Crystal record: NaAg2CuI4 (P-42m)

This crystal was modelled from Na3CuBr4 (P-43m; itself a randomly generated crystal) by replacing Br by I, then replacing 66.7% of the Na by Ag in an ordered pattern.

We optimised the atoms and lattice with plane-wave PBE in our DFT code, keeping the symmetry. We then ran the hybrid B3LYP (VASP) on the result. For comparison we relaxed it with the machine-learned potential PET-MAD-S 1.6 and r2SCAN (our DFT code).

Spin-orbit coupling is left out of the properties listed below, though the crystal holds I. The formation energy's elemental references include the I2 molecule.

The crystal is tetragonal, P-42m (No. 111), with a = 6.688 Å, c = 6.439 Å. Its sites are Ag 2e (0, 1/2, 0); Na 1c (0, 0, 1/2); Cu 1b (1/2, 1/2, 1/2); I 4n (0.275, 0.725, 0.254). Na has 4 I at 3.04 Å; Cu has 4 I at 2.65 Å; Ag has 4 I at 2.89 Å.

At 0 K, PBE finds no imaginary vibration at the zone centre.

Property | Method and value
Band gap (eV) | PBE gives 1.40, B3LYP gives 3.06, r2SCAN gives 1.84
Formation energy (eV/atom) | PBE gives −0.563, PET-MAD-S 1.6 gives −0.651, r2SCAN gives −0.654
Volume per atom (Å³) | PBE gives 36.00, PET-MAD-S 1.6 gives 34.81, r2SCAN gives 35.05
Mean static permittivity | PBE gives 6.7
Bulk modulus (GPa) | PBE gives 23, PET-MAD-S 1.6 gives 25
Harmonic-mean electron mass (m_e) | PBE gives 0.215
Harmonic-mean hole mass (m_e) | PBE gives 0.72
Mean electronic permittivity | PBE gives 4.60
Shear modulus (GPa) | PBE gives 5, PET-MAD-S 1.6 gives 4

In PBE the gap is direct; the valence edge is mainly I p and Cu d.

Computing times, on virtual CPUs of a shared Intel Xeon (Granite Rapids) server
Method | k-points | One run
PBE (our DFT code) | 4×4×4 | 98 s on 1 CPU
r2SCAN (our DFT code) | 4×4×4 | 2.6 min on 1 CPU
B3LYP (VASP) | 2×2×2 | not given
PET-MAD-S 1.6 | n/a | under 1 s on 1 CPU
One run is the wall time to compute the 8-atom cell from scratch, at fixed geometry with those k-points, plus any analysis of its bands, orbitals and charges, which differs between methods.